Relaxed structures from a DFT study of NH2 on S's site in free-standing monolayer 2H-MoS2

They can include metastable forms and reference structures, such as a clean host or a free molecule. Learned potentials proposed many of the starting structures, and made any amorphous part.

A slab (H2Mo36NS71, net moment 1 μB), relaxed in HSE06:
110
Lattice="18.902 0 0 -9.451 16.3696 0 0 0 19" pbc="T T F"
S 3.207 1.786 7.546
S 1.575 4.613 7.546
S 6.323 1.808 7.607
S 9.458 1.814 7.628
S 12.604 1.818 7.641
S 7.889 4.548 7.619
S 11.034 4.548 7.64
S 4.739 4.555 7.596
S -0.017 7.274 7.636
S 3.153 7.299 7.607
S 6.308 7.285 7.619
S 9.459 7.28 7.638
S -1.586 9.998 7.647
S 1.566 10.006 7.631
S 4.726 10.012 7.628
S 7.881 10.01 7.64
S -3.16 12.724 7.647
S -0.008 12.727 7.638
S 3.146 12.731 7.634
S 6.301 12.734 7.641
S -4.735 15.446 7.636
S -1.577 15.451 7.631
S 1.573 15.456 7.634
S 4.723 15.458 7.64
S -0.009 1.813 7.654
S 15.759 1.822 7.664
S -1.591 4.508 7.665
S 14.18 4.545 7.657
S -3.155 7.26 7.66
S 12.604 7.274 7.653
S -4.732 10 7.658
S 11.027 10.006 7.653
S -6.316 12.735 7.66
S 9.451 12.736 7.657
S -7.917 15.466 7.665
S 7.883 15.465 7.664
Mo 1.651 2.772 9.012
Mo 4.738 2.724 9.134
Mo 3.153 5.469 9.134
Mo 3.138 0.002 9.172
Mo 6.298 0 9.171
Mo 18.876 0.018 9.234
Mo 7.879 2.727 9.167
Mo 11.023 2.725 9.184
Mo 14.167 2.726 9.201
Mo 17.33 2.696 9.234
Mo -0.004 5.444 9.172
Mo 15.755 5.441 9.213
Mo 6.305 5.459 9.156
Mo 9.452 5.456 9.18
Mo 12.601 5.454 9.199
Mo -1.578 8.18 9.196
Mo 1.575 8.182 9.171
Mo 4.726 8.188 9.167
Mo 7.876 8.185 9.18
Mo 11.025 8.184 9.197
Mo 14.175 8.179 9.205
Mo -3.154 10.91 9.2
Mo -0.005 10.909 9.187
Mo 3.146 10.911 9.178
Mo 6.297 10.912 9.184
Mo 9.449 10.913 9.199
Mo 12.596 10.914 9.205
Mo -4.731 13.641 9.196
Mo -1.581 13.639 9.187
Mo 1.569 13.638 9.183
Mo 4.719 13.637 9.186
Mo 7.869 13.634 9.201
Mo 11.014 13.651 9.213
Mo -0.004 16.366 9.178
Mo 3.144 16.365 9.186
Mo 6.288 16.362 9.199
N -0.309 1.64 10.637
S 3.122 1.845 10.666
S 6.292 1.826 10.707
S 9.442 1.817 10.724
S 12.585 1.812 10.738
S 1.584 4.509 10.666
S 4.72 4.544 10.683
S 7.867 4.545 10.715
S 11.017 4.542 10.735
S 0.009 7.262 10.724
S 3.153 7.264 10.707
S 6.295 7.268 10.715
S 9.443 7.27 10.733
S 12.596 7.272 10.749
S -1.573 10 10.742
S 1.575 9.995 10.726
S 4.72 9.996 10.724
S 7.867 9.997 10.735
S 11.021 10 10.749
S -3.152 12.735 10.742
S -0.004 12.729 10.733
S 3.142 12.725 10.73
S 6.286 12.721 10.738
S -4.732 15.474 10.724
S -1.583 15.464 10.726
S 1.565 15.456 10.73
S 4.709 15.451 10.739
S 15.717 1.809 10.753
S -1.55 4.529 10.752
S 14.169 4.542 10.753
S -3.146 7.269 10.752
S -4.727 10.002 10.751
S -6.304 12.738 10.752
S 9.443 12.727 10.753
S 7.85 15.435 10.753
S -7.878 15.49 10.752
H 0.504 2.109 11.025
H 18.068 1.338 11.454

A slab (H2Mo36NS71, net moment 1 μB), relaxed in HSE06:
110
Lattice="18.902 0 0 -9.451 16.3696 0 0 0 19" pbc="T T F"
S 0.019 1.881 7.282
S 3.166 1.834 7.409
S 6.307 1.823 7.446
S 15.748 1.824 7.414
S 14.174 4.55 7.446
S -1.584 4.572 7.405
S 1.59 4.589 7.394
S 4.735 4.555 7.439
S -3.156 7.282 7.445
S -0.003 7.3 7.426
S 3.151 7.284 7.44
S -1.581 10.012 7.449
S 1.57 10.011 7.447
S 6.27 12.686 7.433
S -7.862 15.445 7.426
S -4.717 15.46 7.438
S 4.719 15.454 7.441
S 9.456 1.822 7.457
S 12.607 1.82 7.457
S 7.882 4.547 7.458
S 11.029 4.545 7.46
S 6.302 7.272 7.457
S 9.453 7.27 7.465
S 12.601 7.272 7.461
S -4.728 10.003 7.459
S 4.713 9.989 7.455
S 7.868 9.989 7.469
S 11.027 9.992 7.466
S -6.3 12.725 7.455
S -3.151 12.733 7.453
S -0.003 12.736 7.452
S 3.144 12.729 7.457
S 9.463 12.701 7.46
S 7.912 15.424 7.5
S -1.571 15.463 7.452
S 1.574 15.462 7.454
Mo 0.073 0.178 8.929
Mo -1.525 2.731 8.915
Mo 1.546 2.758 8.908
Mo 3.153 0.018 8.967
Mo 6.301 0.005 8.992
Mo 9.453 0.003 9.003
Mo 15.727 0.023 8.973
Mo 4.717 2.736 8.98
Mo 7.876 2.728 9.002
Mo 11.033 2.728 9.007
Mo 14.199 2.733 8.99
Mo -3.143 5.455 8.983
Mo 0.003 5.468 8.954
Mo 3.146 5.46 8.977
Mo 6.3 5.453 9
Mo 9.454 5.451 9.01
Mo 12.607 5.452 9.005
Mo -4.722 8.182 9.004
Mo -1.576 8.188 8.989
Mo 1.57 8.187 8.987
Mo 4.716 8.175 9.002
Mo 7.873 8.173 9.012
Mo 11.03 8.175 9.013
Mo -6.297 10.912 9.01
Mo -3.151 10.915 9.002
Mo -0.004 10.916 8.998
Mo 3.142 10.906 9.002
Mo 6.274 10.892 9.012
Mo 9.452 10.893 9.015
Mo 7.831 13.515 9.006
Mo -7.871 13.631 8.998
Mo -4.727 13.645 8.997
Mo -1.576 13.645 9
Mo 1.57 13.643 9.001
Mo 4.726 13.634 9
Mo 3.154 16.366 9
N 0.029 1.912 10.027
S 7.95 15.473 10.371
S 3.096 1.845 10.498
S 6.285 1.823 10.538
S 12.622 1.821 10.544
S 15.82 1.838 10.51
S -1.542 4.517 10.5
S 1.554 4.53 10.501
S 4.711 4.545 10.534
S 14.196 4.545 10.542
S -3.139 7.266 10.541
S -0.002 7.266 10.526
S 3.135 7.264 10.539
S -1.576 10.001 10.544
S 1.566 9.998 10.545
S -3.153 12.738 10.547
S -0.004 12.733 10.548
S 3.143 12.731 10.546
S -7.881 15.512 10.508
S -4.737 15.478 10.531
S -1.58 15.465 10.546
S 1.575 15.461 10.549
S 4.734 15.465 10.54
S 9.452 1.819 10.551
S 7.872 4.543 10.552
S 11.034 4.543 10.556
S 6.292 7.265 10.553
S 9.452 7.267 10.559
S 12.61 7.268 10.556
S -4.721 10.002 10.554
S 4.703 9.982 10.556
S 7.864 9.988 10.558
S 11.033 9.992 10.56
S -6.298 12.74 10.551
S 6.259 12.692 10.579
S 9.471 12.708 10.555
H 0.038 1.951 11.04
H 7.876 15.513 11.718

A slab (H2Mo36NS71, charge -1), relaxed in HSE06:
110
Lattice="18.902 0 0 -9.451 16.3696 0 0 0 19" pbc="T T F"
S 15.676 1.78 7.494
S -1.58 4.632 7.494
S 14.153 4.561 7.549
S 0.02 1.807 7.618
S 3.136 1.818 7.646
S 6.294 1.817 7.614
S 9.436 1.816 7.596
S 12.568 1.81 7.565
S 1.581 4.497 7.646
S 4.71 4.545 7.636
S 7.857 4.551 7.614
S 11.003 4.552 7.585
S -3.16 7.309 7.565
S 0.012 7.284 7.594
S 3.146 7.254 7.638
S 6.288 7.277 7.631
S 9.434 7.285 7.611
S 12.586 7.293 7.585
S -4.731 10.018 7.596
S -1.57 10.014 7.595
S 1.583 10.001 7.618
S 4.727 10.003 7.635
S 7.868 10.013 7.631
S 11.013 10.018 7.614
S -6.303 12.738 7.614
S -3.148 12.735 7.603
S 0.004 12.729 7.606
S 3.156 12.726 7.618
S 6.317 12.746 7.638
S 9.445 12.747 7.636
S 4.724 15.445 7.594
S -7.882 15.473 7.647
S -4.724 15.459 7.614
S -1.577 15.457 7.603
S 1.569 15.45 7.595
S 7.922 15.479 7.646
Mo 17.249 2.773 8.922
Mo 12.595 0.002 9.131
Mo 15.743 0.017 9.124
Mo 11.018 2.728 9.131
Mo 14.155 2.727 9.082
Mo -3.16 5.475 9.082
Mo -0.019 5.455 9.124
Mo 9.443 5.459 9.15
Mo 12.591 5.463 9.116
Mo -4.729 8.192 9.131
Mo -1.58 8.189 9.131
Mo 11.02 8.19 9.15
Mo -3.149 10.914 9.146
Mo 0 16.368 9.146
Mo 0.044 0.04 9.228
Mo 1.563 2.67 9.228
Mo 4.736 2.724 9.176
Mo 7.875 2.726 9.155
Mo 3.136 5.435 9.192
Mo 6.292 5.455 9.175
Mo 1.568 8.183 9.165
Mo 4.718 8.181 9.181
Mo 7.869 8.189 9.172
Mo -6.299 10.915 9.155
Mo 0 10.913 9.155
Mo 3.148 10.914 9.173
Mo 6.3 10.921 9.182
Mo 9.448 10.921 9.175
Mo -7.867 13.634 9.176
Mo -4.717 13.638 9.159
Mo -1.571 13.639 9.152
Mo 1.575 13.641 9.155
Mo 4.723 13.648 9.165
Mo 7.888 13.664 9.192
Mo -6.28 16.358 9.179
Mo -3.143 16.364 9.159
S 15.8 1.866 10.607
S -1.591 4.482 10.607
S 14.182 4.544 10.632
N 0.389 1.594 10.691
S 3.196 1.805 10.733
S 6.319 1.81 10.711
S 9.46 1.818 10.691
S 12.613 1.829 10.666
S 1.518 4.53 10.724
S 4.724 4.54 10.73
S 7.881 4.543 10.706
S 11.034 4.547 10.678
S -3.153 7.26 10.666
S -0.024 7.261 10.684
S 3.132 7.268 10.724
S 6.298 7.274 10.724
S 9.455 7.273 10.704
S 12.605 7.268 10.678
S -4.72 9.996 10.691
S -1.58 9.995 10.691
S 1.565 10.003 10.713
S 4.72 10.007 10.725
S 7.875 10.007 10.724
S 11.032 10.001 10.707
S -6.284 12.72 10.711
S -3.141 12.724 10.7
S 0.001 12.732 10.702
S 3.146 12.741 10.713
S 9.457 12.737 10.731
S 6.298 12.751 10.724
S -7.841 15.428 10.733
S -4.703 15.447 10.716
S -1.564 15.456 10.7
S 1.58 15.468 10.691
S 4.726 15.488 10.684
S 7.862 15.518 10.724
H -0.435 2.071 11.025
H 0.917 1.289 11.506

A slab (H2Mo36NS71, charge +1), relaxed in rev-vdW-DF2:
110
Lattice="19.0201 0 0 -9.5101 16.4719 0 0 0 19" pbc="T T F"
S 0.011 1.834 7.242
S 3.188 1.836 7.342
S 15.835 1.84 7.35
S -1.592 4.58 7.342
S 1.598 4.59 7.334
S 6.346 1.837 7.378
S 9.511 1.837 7.389
S 12.677 1.837 7.388
S 4.765 4.581 7.371
S 7.929 4.579 7.389
S 11.094 4.579 7.392
S 14.258 4.58 7.379
S -3.174 7.321 7.379
S 0.001 7.333 7.361
S 3.176 7.323 7.375
S 6.345 7.321 7.389
S 9.511 7.321 7.396
S 12.678 7.322 7.392
S -4.759 10.068 7.391
S -1.587 10.071 7.382
S 1.588 10.071 7.381
S 4.758 10.063 7.39
S 7.928 10.062 7.399
S 11.096 10.062 7.396
S -6.345 12.814 7.39
S -3.171 12.814 7.385
S 0.001 12.816 7.385
S 3.172 12.813 7.389
S 6.341 12.799 7.388
S 9.513 12.798 7.387
S -7.915 15.555 7.354
S -4.743 15.557 7.37
S -1.582 15.561 7.384
S 1.58 15.562 7.387
S 4.738 15.559 7.374
S 7.926 15.55 7.404
Mo 3.174 0.01 8.923
Mo 6.339 0.007 8.946
Mo 15.814 0.03 8.935
Mo 0.045 0.079 8.896
Mo -1.54 2.723 8.874
Mo 1.555 2.737 8.867
Mo 4.747 2.75 8.935
Mo 14.277 2.754 8.947
Mo -3.162 5.48 8.938
Mo 0.004 5.485 8.909
Mo 3.167 5.482 8.931
Mo -1.583 8.232 8.942
Mo 1.586 8.232 8.941
Mo -7.934 13.744 8.95
Mo 9.508 0.006 8.956
Mo 12.675 0.005 8.955
Mo 7.923 2.749 8.956
Mo 11.096 2.75 8.96
Mo 6.339 5.49 8.954
Mo 9.511 5.491 8.963
Mo 12.682 5.491 8.958
Mo -4.753 8.234 8.957
Mo 4.755 8.23 8.955
Mo 7.926 8.232 8.965
Mo 11.096 8.234 8.965
Mo -6.342 10.985 8.962
Mo -3.171 10.984 8.954
Mo 0.001 10.982 8.951
Mo 3.172 10.98 8.955
Mo 6.338 10.976 8.965
Mo 9.515 10.977 8.967
Mo -4.757 13.735 8.95
Mo -1.586 13.731 8.953
Mo 1.585 13.731 8.955
Mo 4.76 13.732 8.954
Mo 7.93 13.688 8.958
N 0.022 1.863 9.981
S 7.95 15.599 10.389
S 3.121 1.847 10.478
S 6.325 1.836 10.515
S 9.507 1.834 10.526
S 12.69 1.839 10.522
S 15.904 1.86 10.492
S -1.551 4.529 10.476
S 1.564 4.534 10.474
S 4.743 4.572 10.51
S 7.92 4.575 10.527
S 11.098 4.577 10.53
S 14.278 4.578 10.517
S -3.158 7.307 10.513
S 0.002 7.301 10.499
S 3.161 7.304 10.511
S 6.335 7.314 10.528
S 9.511 7.318 10.534
S 12.687 7.319 10.53
S -4.752 10.067 10.526
S -1.583 10.061 10.516
S 1.583 10.059 10.517
S 4.748 10.056 10.527
S 7.925 10.059 10.534
S 11.102 10.063 10.534
S -6.345 12.829 10.52
S -3.173 12.817 10.52
S -0.001 12.812 10.521
S 3.171 12.814 10.521
S 6.333 12.803 10.53
S 9.525 12.807 10.53
S -7.925 15.613 10.497
S -4.761 15.572 10.508
S -1.591 15.563 10.52
S 1.579 15.561 10.524
S 4.745 15.568 10.519
H 0.039 1.879 11.007
H 7.918 15.588 11.758

A slab (H2Mo36NS71, net moment 1 μB), relaxed in rev-vdW-DF2:
110
Lattice="19.0201 0 0 -9.5101 16.4719 0 0 0 19" pbc="T T F"
S 15.798 1.813 7.523
S -1.596 4.63 7.523
S 0.007 1.826 7.625
S 3.161 1.833 7.636
S 6.336 1.83 7.613
S 9.501 1.829 7.6
S 12.658 1.825 7.581
S 1.595 4.536 7.633
S 4.748 4.574 7.627
S 7.914 4.578 7.612
S 11.08 4.579 7.593
S 14.248 4.585 7.571
S -3.177 7.342 7.58
S 0.011 7.318 7.604
S 3.171 7.305 7.629
S 6.334 7.321 7.623
S 9.5 7.327 7.61
S 12.669 7.332 7.593
S -4.758 10.075 7.6
S -1.58 10.069 7.601
S 1.593 10.062 7.616
S 4.759 10.064 7.627
S 7.922 10.071 7.623
S 11.087 10.074 7.612
S -6.342 12.815 7.612
S -3.168 12.812 7.605
S 0.006 12.808 7.607
S 3.178 12.807 7.616
S 6.354 12.819 7.629
S 9.508 12.819 7.627
S 4.763 15.549 7.604
S -7.932 15.563 7.635
S -4.754 15.556 7.612
S -1.584 15.555 7.605
S 1.585 15.551 7.601
S 7.964 15.568 7.633
Mo 17.368 2.785 9.015
Mo 14.252 2.746 9.13
Mo -3.177 5.503 9.13
Mo 0.024 0.024 9.225
Mo 9.512 -0.001 9.17
Mo 12.681 0.004 9.161
Mo 15.861 0.014 9.159
Mo 1.576 2.712 9.225
Mo 4.763 2.744 9.192
Mo 7.925 2.744 9.176
Mo 11.091 2.746 9.16
Mo -0.006 5.475 9.159
Mo 3.162 5.474 9.202
Mo 6.337 5.49 9.19
Mo 9.506 5.492 9.173
Mo 12.673 5.495 9.151
Mo -4.758 8.24 9.16
Mo -1.588 8.234 9.161
Mo 1.584 8.231 9.184
Mo 4.753 8.232 9.194
Mo 7.922 8.238 9.188
Mo 11.092 8.239 9.172
Mo -6.339 10.982 9.176
Mo -3.168 10.98 9.169
Mo 0.002 10.978 9.176
Mo 3.171 10.981 9.188
Mo 6.342 10.985 9.194
Mo 9.509 10.984 9.19
Mo -7.92 13.721 9.192
Mo -4.75 13.724 9.178
Mo -1.581 13.724 9.173
Mo 1.589 13.726 9.176
Mo 4.759 13.73 9.184
Mo 7.935 13.742 9.202
Mo -6.329 16.465 9.19
Mo -3.165 16.469 9.178
N 0.308 1.652 10.649
S 6.354 1.824 10.75
S 9.517 1.83 10.737
S 12.687 1.838 10.721
S 15.881 1.859 10.682
S -1.595 4.536 10.681
S 7.93 4.573 10.747
S 11.1 4.576 10.729
S 14.266 4.575 10.7
S -3.174 7.311 10.721
S -0.013 7.305 10.732
S 9.514 7.319 10.745
S 12.682 7.317 10.729
S -4.751 10.06 10.736
S -1.586 10.058 10.736
S 11.1 10.063 10.747
S -6.328 12.802 10.75
S -3.163 12.806 10.741
S 0.003 12.81 10.742
S -1.576 15.554 10.742
S 1.592 15.562 10.736
S 4.763 15.576 10.732
S 3.201 1.823 10.764
S 1.553 4.557 10.762
S 4.758 4.572 10.764
S 3.161 7.315 10.76
S 6.341 7.32 10.759
S 1.581 10.063 10.751
S 4.754 10.067 10.76
S 7.927 10.066 10.759
S 3.171 12.817 10.751
S 6.341 12.822 10.76
S 9.515 12.811 10.764
S -7.903 15.533 10.763
S -4.741 15.549 10.752
S 7.926 15.594 10.762
H -0.518 2.126 11.036
H 0.839 1.343 11.477

A slab (H2Mo36NS71, charge -1), relaxed in rev-vdW-DF2:
110
Lattice="19.0201 0 0 -9.5101 16.4719 0 0 0 19" pbc="T T F"
S 3.231 1.804 7.467
S 6.367 1.823 7.534
S 1.592 4.641 7.467
S 4.775 4.588 7.52
S 3.177 7.348 7.534
S -0.023 1.817 7.575
S 9.521 1.827 7.563
S 12.684 1.827 7.58
S 15.867 1.829 7.616
S -1.591 4.523 7.609
S 7.944 4.579 7.554
S 11.111 4.578 7.581
S 14.279 4.571 7.601
S -3.166 7.296 7.604
S -0.013 7.324 7.56
S 6.352 7.336 7.554
S 9.524 7.329 7.578
S 12.69 7.32 7.597
S -4.759 10.064 7.599
S -1.595 10.062 7.583
S 1.578 10.074 7.562
S 4.757 10.077 7.563
S 7.935 10.079 7.581
S 11.1 10.075 7.597
S -6.36 12.827 7.603
S -3.178 12.805 7.583
S -0.006 12.808 7.572
S 3.166 12.813 7.57
S 6.339 12.817 7.579
S 9.513 12.826 7.601
S -4.758 15.544 7.559
S -1.582 15.547 7.562
S -7.973 15.577 7.609
S 1.585 15.553 7.57
S 4.753 15.556 7.582
S 7.933 15.572 7.615
Mo 1.645 2.78 8.928
Mo 3.174 0.024 9.109
Mo 6.342 0.001 9.117
Mo 4.769 2.744 9.074
Mo 7.929 2.744 9.12
Mo 11.093 2.741 9.143
Mo 0.023 5.482 9.109
Mo 3.175 5.504 9.074
Mo 6.347 5.495 9.106
Mo 9.515 5.491 9.138
Mo 1.587 8.237 9.118
Mo 4.756 8.24 9.12
Mo 7.928 8.24 9.138
Mo -0.002 10.98 9.14
Mo 3.166 10.98 9.133
Mo 6.335 10.982 9.142
Mo -4.755 13.734 9.15
Mo -1.587 13.726 9.14
Mo 1.579 13.723 9.138
Mo 4.745 13.723 9.146
Mo -0.003 16.469 9.133
Mo 3.162 16.466 9.146
Mo 18.98 0.053 9.216
Mo 14.252 2.739 9.161
Mo 17.461 2.685 9.216
Mo 12.688 5.487 9.161
Mo 15.863 5.464 9.178
Mo -4.748 8.231 9.166
Mo -1.579 8.233 9.15
Mo 11.1 8.239 9.158
Mo -6.341 10.99 9.166
Mo -3.169 10.982 9.157
Mo 9.511 10.99 9.161
Mo 7.913 13.718 9.161
Mo 11.079 13.752 9.177
Mo 6.319 16.46 9.167
S 3.115 1.872 10.622
S 1.594 4.507 10.623
S 4.747 4.571 10.645
N -0.394 1.602 10.71
S 6.325 1.838 10.676
S 9.498 1.828 10.699
S 12.66 1.82 10.72
S 15.808 1.818 10.738
S -1.528 4.555 10.732
S 7.915 4.574 10.688
S 11.089 4.57 10.714
S 14.266 4.566 10.737
S -3.153 7.31 10.728
S 0.021 7.302 10.69
S 3.169 7.304 10.676
S 6.334 7.313 10.688
S 9.505 7.318 10.711
S 12.682 7.318 10.729
S -4.751 10.069 10.729
S -1.577 10.064 10.718
S 1.586 10.055 10.698
S 4.747 10.057 10.7
S 7.917 10.064 10.713
S 11.094 10.069 10.729
S -6.341 12.832 10.728
S -3.168 12.82 10.718
S -0.003 12.81 10.708
S 3.159 12.803 10.707
S 6.321 12.799 10.72
S 9.502 12.817 10.736
S 4.732 15.544 10.724
S 7.893 15.526 10.738
S -7.914 15.617 10.732
S -4.761 15.585 10.69
S -1.594 15.564 10.698
S 1.572 15.552 10.707
H 0.439 2.081 11.055
H 18.084 1.289 11.533
